Relaxed structures from a DFT study of C on As's site at the As core of the perfect 60° dislocation in GaAs (F-43m)

They can include metastable forms and reference structures, such as a clean host or a free molecule. Learned potentials proposed many of the starting structures, and made any amorphous part.

The defect in the dipole's cell (As287CGa288, charge -1), relaxed in r2SCAN:
576
Lattice="18.9511 -19.7375 -0.8986 22.6495 19.7375 0.508 0 0 16.0337" pbc="T T T"
As 24.816 -0.432 -0.224
As 23.01 -3.708 0.016
Ga 18.316 -2.884 0.002
Ga 25.315 -2.869 0.018
Ga 23.177 -6.172 0.143
As 16.079 -3.745 0.084
As 20.659 -16.862 0.207
Ga 23.043 -16.03 0.202
As 23.196 -13.561 0.235
As 25.608 -10.273 0.233
Ga 20.928 -9.452 0.222
As 20.871 -6.992 0.163
As 27.957 -6.916 0.209
Ga 16.258 -6.18 0.221
As 30.336 -3.431 0.192
Ga 16.13 -16.035 0.266
As 16.279 -13.58 0.324
Ga 25.559 -12.766 0.253
Ga 18.584 -12.74 0.264
As 18.624 -10.284 0.264
Ga 27.954 -9.436 0.274
Ga 30.299 -5.989 0.275
Ga 11.553 -2.802 0.337
Ga 14.069 -9.473 0.386
As 14.007 -7.055 0.386
As 11.785 -10.287 0.508
Ga 32.879 -2.736 0.495
Ga 9.49 -6.357 0.614
As 7.174 -7.041 0.722
As 9.482 -3.982 0.746
As 40.443 -0.438 0.66
As 33.507 -0.315 0.735
Ga 35.922 0.446 0.691
As 36.466 2.87 0.836
Ga 5.189 -2.849 0.869
As 5.806 -0.449 1.044
Ga 8.287 0.344 1.038
Ga 1.223 0.437 1.041
Ga 32.139 3.972 1.007
Ga 34.446 7.046 0.958
As 29.902 3.11 1.144
As 32.132 6.36 1.059
As 8.848 2.778 1.157
Ga 27.561 7.078 1.24
Ga 29.817 10.29 1.162
Ga 11.345 3.484 1.282
As 11.316 6.024 1.259
Ga 13.651 6.923 1.328
As 13.658 9.447 1.276
As 27.525 9.498 1.257
Ga 16 10.271 1.349
Ga 25.337 13.59 1.337
Ga 25.438 3.744 1.414
As 18.393 6.142 1.409
As 25.311 6.189 1.354
Ga 20.699 6.976 1.404
As 20.665 9.439 1.377
Ga 22.97 10.279 1.35
As 23.031 12.736 1.379
As 16.065 12.761 1.354
Ga 18.426 13.557 1.396
As 25.518 16.04 1.416
As 14.367 -0.566 1.509
As 16.228 2.816 1.466
As 23.204 2.86 1.506
Ga 18.53 3.673 1.491
As 18.627 16.022 1.457
Ga 21.005 16.864 1.463
Ga 16.602 0.358 1.648
Ga 23.609 0.42 1.737
As 21.355 -0.442 1.754
As 28.271 -0.354 1.778
As 19.511 -3.718 2.026
Ga 21.785 -2.883 1.989
As 26.601 -3.654 2.066
Ga 14.901 -2.92 2.074
Ga 28.946 -2.768 2.124
Ga 30.269 0.904 2.069
Ga 19.548 -16.024 2.218
Ga 22.046 -12.736 2.24
As 22.095 -10.269 2.229
Ga 24.424 -9.452 2.227
As 17.416 -7.011 2.223
As 24.388 -6.975 2.164
Ga 19.694 -6.171 2.16
Ga 26.714 -6.134 2.189
As 17.209 -16.883 2.256
As 19.715 -13.565 2.26
Ga 15.184 -12.727 2.344
As 29.118 -10.311 2.3
Ga 17.483 -9.455 2.273
As 31.476 -6.884 2.31
As 12.687 -3.78 2.314
As 15.2 -10.294 2.372
Ga 12.844 -6.201 2.377
Ga 10.642 -9.517 2.536
Ga 33.855 -6.12 2.454
As 34.017 -3.635 2.505
As 10.613 -7.122 2.594
Ga 36.457 -2.861 2.568
Ga 6.083 -6.199 2.749
As 36.979 -0.431 2.684
Ga 39.366 0.42 2.672
Ga 8.477 -3.087 2.778
Ga 32.575 0.732 2.783
As 6.169 -3.769 2.853
Ga 35.467 3.791 2.86
As 35.542 6.212 2.941
As 2.308 -0.418 3.032
Ga 4.708 0.422 3.039
As 33.174 3.088 2.979
As 9.124 -0.728 3.068
As 5.221 2.861 3.103
Ga 7.663 3.63 3.147
Ga 30.996 7.119 3.086
As 30.966 9.519 3.143
Ga 28.758 3.905 3.166
As 7.762 6.121 3.168
As 28.717 6.312 3.227
Ga 10.14 6.898 3.244
As 12.662 2.7 3.314
As 24.112 9.456 3.347
Ga 12.488 10.321 3.261
Ga 26.394 10.309 3.277
As 26.432 12.744 3.325
Ga 13.166 0.218 3.44
As 26.594 2.915 3.424
Ga 14.975 3.63 3.429
As 14.875 6.121 3.358
As 21.876 6.157 3.413
Ga 17.2 6.963 3.401
Ga 24.155 7.007 3.361
As 17.178 9.443 3.363
Ga 19.506 10.263 3.381
As 19.574 12.729 3.397
Ga 21.905 13.565 3.392
Ga 24.446 16.891 3.432
As 19.752 2.853 3.521
Ga 22.026 3.7 3.493
As 22.106 16.022 3.456
As 17.869 -0.45 3.707
Ga 20.131 0.404 3.709
Ga 27.038 0.499 3.73
As 24.818 -0.432 3.784
As 23.011 -3.708 4.023
Ga 18.317 -2.88 4.003
Ga 25.315 -2.869 4.026
As 16.083 -3.758 4.088
As 20.657 -16.862 4.214
Ga 23.039 -16.031 4.21
As 23.195 -13.561 4.244
As 25.608 -10.27 4.243
Ga 20.929 -9.454 4.231
As 20.872 -6.993 4.172
As 27.957 -6.915 4.219
Ga 16.259 -6.193 4.227
Ga 23.178 -6.172 4.152
As 30.336 -3.431 4.2
Ga 16.131 -16.036 4.274
As 16.28 -13.581 4.332
Ga 25.557 -12.762 4.265
Ga 18.585 -12.741 4.272
As 18.624 -10.285 4.272
Ga 27.954 -9.436 4.285
Ga 30.299 -5.988 4.283
Ga 14.062 -9.457 4.379
As 13.993 -7.031 4.365
Ga 11.661 -3.026 4.404
As 11.169 -0.648 4.42
As 11.786 -10.288 4.516
Ga 32.879 -2.736 4.503
Ga 9.475 -6.361 4.623
As 7.163 -7.048 4.731
As 9.478 -3.98 4.746
As 40.445 -0.438 4.665
As 33.509 -0.315 4.744
Ga 35.923 0.446 4.701
As 36.467 2.87 4.844
Ga 5.178 -2.857 4.88
Ga 8.166 0.322 5.035
Ga 1.224 0.438 5.041
Ga 32.138 3.972 5.015
Ga 34.447 7.045 4.967
As 5.733 -0.444 5.067
As 8.832 2.744 5.149
As 32.132 6.36 5.067
As 29.902 3.111 5.153
Ga 27.559 7.076 5.248
Ga 29.815 10.284 5.17
Ga 11.363 3.446 5.281
As 11.316 6.003 5.265
Ga 13.65 6.922 5.339
As 13.657 9.447 5.287
As 27.522 9.496 5.265
Ga 25.336 13.589 5.345
Ga 25.437 3.743 5.421
As 18.401 6.152 5.418
As 25.31 6.188 5.362
Ga 20.706 6.982 5.413
As 20.668 9.444 5.385
Ga 16.001 10.272 5.358
Ga 22.972 10.282 5.359
As 23.03 12.738 5.387
As 16.065 12.762 5.363
Ga 18.426 13.558 5.405
As 25.508 16.04 5.425
As 16.248 2.832 5.476
As 23.202 2.86 5.513
Ga 18.546 3.684 5.503
As 18.627 16.022 5.465
Ga 21.005 16.864 5.47
As 14.452 -0.542 5.574
Ga 16.678 0.382 5.684
Ga 23.607 0.42 5.741
As 21.35 -0.442 5.757
As 28.27 -0.354 5.788
As 19.51 -3.717 6.03
Ga 21.784 -2.882 5.995
As 26.601 -3.653 6.075
Ga 14.933 -2.932 6.082
Ga 28.946 -2.768 6.133
Ga 30.269 0.905 6.078
Ga 19.549 -16.026 6.229
As 22.095 -10.271 6.238
Ga 24.424 -9.452 6.238
As 17.415 -7.014 6.232
As 24.388 -6.975 6.173
Ga 19.693 -6.171 6.165
Ga 26.714 -6.134 6.199
As 17.21 -16.884 6.264
As 19.715 -13.566 6.269
Ga 15.182 -12.721 6.346
Ga 22.046 -12.738 6.25
As 29.119 -10.317 6.307
Ga 17.483 -9.458 6.281
As 31.476 -6.883 6.318
As 15.195 -10.285 6.369
Ga 12.873 -6.264 6.409
As 12.75 -3.855 6.4
Ga 10.64 -9.517 6.543
Ga 33.854 -6.12 6.463
As 34.018 -3.635 6.514
As 10.615 -7.121 6.599
Ga 36.458 -2.861 6.577
As 36.983 -0.432 6.692
Ga 39.373 0.419 6.682
Ga 6.077 -6.206 6.76
Ga 8.469 -3.094 6.791
Ga 32.575 0.732 6.791
As 6.164 -3.777 6.859
Ga 35.467 3.791 6.869
As 35.542 6.213 6.95
As 2.284 -0.417 7.046
As 33.174 3.088 6.987
As 9.062 -0.727 7.075
Ga 4.665 0.433 7.069
As 5.215 2.862 7.113
Ga 30.995 7.118 7.095
Ga 7.665 3.615 7.15
Ga 28.757 3.904 7.174
As 7.763 6.111 7.173
As 28.716 6.311 7.235
Ga 10.142 6.887 7.25
As 30.964 9.518 7.152
As 12.667 2.701 7.329
Ga 12.487 10.321 7.27
Ga 26.394 10.307 7.286
As 26.427 12.742 7.334
As 26.592 2.915 7.432
Ga 14.985 3.631 7.439
As 14.875 6.121 7.367
As 21.879 6.16 7.422
Ga 17.201 6.965 7.409
Ga 24.157 7.008 7.37
As 17.178 9.444 7.372
As 24.112 9.456 7.356
Ga 19.507 10.264 7.39
As 19.573 12.73 7.406
Ga 21.903 13.565 7.402
Ga 24.44 16.888 7.445
Ga 13.15 0.228 7.46
As 19.759 2.857 7.534
Ga 22.031 3.703 7.504
As 22.102 16.022 7.466
As 17.9 -0.447 7.737
Ga 20.156 0.409 7.728
Ga 27.033 0.499 7.738
As 24.811 -0.431 7.793
As 23.008 -3.707 8.032
Ga 18.332 -2.882 8.018
Ga 25.313 -2.868 8.034
As 16.098 -3.754 8.106
As 20.657 -16.862 8.226
Ga 23.04 -16.034 8.226
Ga 20.928 -9.453 8.238
As 20.87 -6.991 8.179
As 27.957 -6.918 8.226
Ga 16.267 -6.193 8.238
Ga 23.176 -6.17 8.16
As 30.337 -3.431 8.209
Ga 16.131 -16.034 8.281
As 16.278 -13.579 8.336
As 23.196 -13.564 8.254
Ga 25.561 -12.773 8.275
Ga 18.584 -12.741 8.281
As 18.623 -10.285 8.281
As 25.609 -10.277 8.251
Ga 27.954 -9.439 8.292
Ga 30.299 -5.989 8.292
Ga 14.071 -9.479 8.396
As 14.012 -7.06 8.397
Ga 11.646 -3.024 8.427
As 11.133 -0.651 8.406
As 11.785 -10.286 8.525
Ga 32.88 -2.736 8.512
Ga 9.477 -6.37 8.632
As 7.163 -7.05 8.74
As 40.446 -0.438 8.68
Ga 35.924 0.445 8.708
As 9.47 -3.99 8.756
As 33.51 -0.315 8.751
Ga 5.179 -2.86 8.891
As 36.467 2.869 8.852
Ga 32.138 3.972 9.023
Ga 34.445 7.047 8.976
As 5.711 -0.443 9.079
Ga 8.132 0.316 9.059
Ga 1.226 0.437 9.068
As 32.131 6.36 9.076
As 8.827 2.733 9.157
As 29.902 3.111 9.16
Ga 29.814 10.282 9.18
Ga 11.362 3.435 9.302
As 11.315 5.996 9.275
Ga 13.648 6.921 9.348
Ga 27.559 7.075 9.258
As 13.656 9.446 9.295
As 27.521 9.494 9.274
Ga 25.437 3.743 9.432
As 18.4 6.152 9.427
As 25.31 6.188 9.371
Ga 20.705 6.981 9.422
As 20.667 9.443 9.394
Ga 16 10.272 9.368
Ga 22.972 10.281 9.368
As 23.028 12.737 9.397
As 16.064 12.761 9.372
Ga 18.426 13.557 9.414
Ga 25.334 13.589 9.356
As 25.508 16.039 9.435
As 16.245 2.832 9.489
As 23.202 2.86 9.525
Ga 18.544 3.684 9.513
As 18.626 16.022 9.475
Ga 21.004 16.864 9.483
As 14.447 -0.541 9.587
Ga 16.673 0.38 9.694
As 21.349 -0.44 9.781
As 28.269 -0.355 9.794
Ga 23.606 0.421 9.757
As 19.514 -3.716 10.047
Ga 21.787 -2.881 10.008
As 26.6 -3.654 10.083
Ga 14.93 -2.929 10.094
Ga 28.946 -2.768 10.14
Ga 30.268 0.904 10.083
Ga 19.548 -16.025 10.239
As 22.094 -10.27 10.245
Ga 24.424 -9.453 10.243
As 17.418 -7.011 10.245
As 24.387 -6.976 10.18
Ga 19.695 -6.17 10.177
Ga 26.713 -6.134 10.205
As 17.208 -16.882 10.273
As 19.714 -13.565 10.278
Ga 22.045 -12.737 10.258
As 29.118 -10.318 10.314
Ga 17.484 -9.457 10.291
As 31.476 -6.886 10.327
Ga 15.186 -12.731 10.357
As 15.202 -10.299 10.384
Ga 12.872 -6.262 10.419
As 12.748 -3.853 10.412
Ga 33.854 -6.122 10.472
As 34.018 -3.636 10.523
Ga 10.64 -9.514 10.554
As 10.613 -7.118 10.613
Ga 36.457 -2.862 10.586
As 36.981 -0.431 10.702
Ga 39.368 0.421 10.692
Ga 6.077 -6.204 10.77
Ga 8.469 -3.094 10.805
Ga 32.574 0.731 10.798
As 6.163 -3.776 10.872
Ga 35.466 3.79 10.876
As 33.173 3.087 10.995
As 35.542 6.212 10.957
As 9.054 -0.731 11.077
As 2.305 -0.42 11.066
Ga 4.704 0.42 11.117
As 5.22 2.856 11.127
Ga 30.996 7.118 11.104
Ga 7.667 3.599 11.166
Ga 28.758 3.904 11.183
As 7.766 6.1 11.184
As 28.717 6.311 11.244
As 30.965 9.518 11.161
Ga 10.141 6.886 11.258
Ga 12.487 10.318 11.279
Ga 26.392 10.306 11.295
As 26.427 12.74 11.343
As 12.662 2.691 11.353
As 26.593 2.915 11.441
Ga 14.971 3.632 11.449
As 14.873 6.122 11.375
As 21.875 6.158 11.432
Ga 17.198 6.964 11.418
Ga 24.154 7.006 11.38
As 17.177 9.443 11.38
As 24.11 9.455 11.365
Ga 19.506 10.263 11.398
As 19.573 12.729 11.416
Ga 21.903 13.564 11.412
Ga 13.196 0.219 11.514
As 19.75 2.856 11.546
Ga 22.025 3.7 11.514
As 22.104 16.022 11.476
Ga 24.444 16.89 11.458
Ga 20.129 0.407 11.745
Ga 27.037 0.499 11.747
As 17.865 -0.447 11.763
As 24.817 -0.432 11.803
As 23.011 -3.708 12.042
Ga 18.323 -2.879 12.028
Ga 25.315 -2.869 12.043
As 16.089 -3.746 12.122
As 20.659 -16.863 12.235
Ga 23.043 -16.032 12.236
Ga 20.928 -9.453 12.247
As 20.872 -6.992 12.189
As 27.957 -6.917 12.234
Ga 16.261 -6.186 12.249
Ga 23.178 -6.171 12.168
As 30.336 -3.431 12.216
Ga 16.13 -16.035 12.292
As 16.279 -13.581 12.35
As 23.196 -13.562 12.262
Ga 25.56 -12.769 12.278
Ga 18.584 -12.74 12.29
As 18.624 -10.284 12.291
As 25.608 -10.275 12.257
Ga 27.953 -9.437 12.298
Ga 30.299 -5.989 12.299
Ga 14.072 -9.482 12.403
As 14.013 -7.065 12.403
As 11.147 -0.663 12.374
As 11.786 -10.288 12.533
Ga 11.658 -3.036 12.458
Ga 32.879 -2.736 12.52
Ga 9.476 -6.355 12.648
As 7.165 -7.047 12.748
As 40.444 -0.437 12.687
Ga 35.922 0.447 12.717
As 9.468 -3.974 12.779
As 33.507 -0.315 12.759
Ga 5.184 -2.846 12.905
As 36.466 2.87 12.861
Ga 32.138 3.971 13.032
Ga 34.446 7.045 12.983
As 5.801 -0.454 13.111
Ga 1.224 0.436 13.072
As 32.132 6.359 13.084
Ga 8.321 0.256 13.179
As 8.843 2.725 13.174
As 29.902 3.11 13.169
Ga 29.815 10.285 13.188
Ga 11.338 3.443 13.315
As 11.315 6 13.282
Ga 27.559 7.076 13.266
As 13.656 9.441 13.305
As 27.522 9.496 13.282
Ga 25.438 3.743 13.44
As 18.394 6.146 13.436
As 25.31 6.188 13.379
Ga 13.645 6.915 13.359
Ga 20.7 6.978 13.432
As 20.665 9.441 13.403
Ga 15.998 10.268 13.377
Ga 22.97 10.28 13.377
As 23.03 12.736 13.406
As 16.064 12.759 13.381
Ga 18.425 13.556 13.423
Ga 25.337 13.589 13.366
As 25.515 16.039 13.444
As 16.228 2.824 13.495
As 23.203 2.86 13.532
Ga 18.53 3.679 13.525
As 18.627 16.02 13.484
Ga 21.005 16.864 13.491
As 14.35 -0.507 13.708
Ga 16.607 0.368 13.723
As 21.352 -0.442 13.783
As 28.271 -0.355 13.804
Ga 23.607 0.42 13.762
Ga 21.784 -2.883 14.016
As 19.511 -3.717 14.054
As 26.601 -3.654 14.092
Ga 14.895 -2.904 14.094
Ga 28.947 -2.768 14.149
Ga 30.269 0.904 14.094
Ga 19.548 -16.025 14.245
As 24.388 -6.976 14.188
Ga 19.693 -6.17 14.185
Ga 26.714 -6.135 14.214
As 17.209 -16.883 14.282
As 19.715 -13.565 14.286
Ga 22.046 -12.736 14.266
As 22.095 -10.269 14.254
As 29.118 -10.312 14.322
Ga 17.482 -9.455 14.3
Ga 24.425 -9.453 14.251
As 17.415 -7.01 14.253
As 31.476 -6.883 14.335
Ga 15.184 -12.725 14.369
As 15.198 -10.292 14.398
Ga 12.881 -6.262 14.425
As 12.74 -3.866 14.447
Ga 33.854 -6.12 14.48
As 34.017 -3.634 14.531
Ga 10.639 -9.517 14.56
As 10.621 -7.123 14.616
Ga 36.457 -2.861 14.594
As 36.979 -0.431 14.709
Ga 39.367 0.42 14.7
Ga 6.088 -6.193 14.778
Ga 8.483 -3.045 14.834
Ga 32.574 0.732 14.808
As 6.181 -3.763 14.877
Ga 35.466 3.791 14.885
As 33.174 3.088 15.004
As 35.542 6.213 14.966
As 2.303 -0.419 15.068
Ga 4.7 0.415 15.091
As 5.226 2.855 15.133
Ga 30.995 7.118 15.112
As 9.368 -0.758 15.218
Ga 7.675 3.617 15.165
Ga 28.758 3.904 15.191
As 7.765 6.113 15.189
As 30.965 9.517 15.169
As 28.717 6.311 15.252
Ga 10.141 6.895 15.261
Ga 12.488 10.322 15.286
Ga 26.396 10.311 15.303
As 12.576 2.626 15.363
As 26.593 2.915 15.449
As 14.85 6.074 15.384
As 21.877 6.158 15.439
Ga 17.178 6.938 15.426
Ga 24.156 7.008 15.387
As 17.168 9.425 15.389
As 24.113 9.457 15.373
Ga 19.498 10.253 15.407
As 19.57 12.722 15.424
As 26.436 12.746 15.351
Ga 21.901 13.561 15.419
Ga 12.727 0.088 15.535
As 19.753 2.854 15.549
Ga 14.923 3.561 15.457
Ga 22.027 3.701 15.52
As 22.105 16.02 15.484
Ga 24.445 16.888 15.462
Ga 20.139 0.406 15.746
As 17.883 -0.452 15.751
Ga 27.037 0.499 15.755
C 11.151 -0.964 15.857
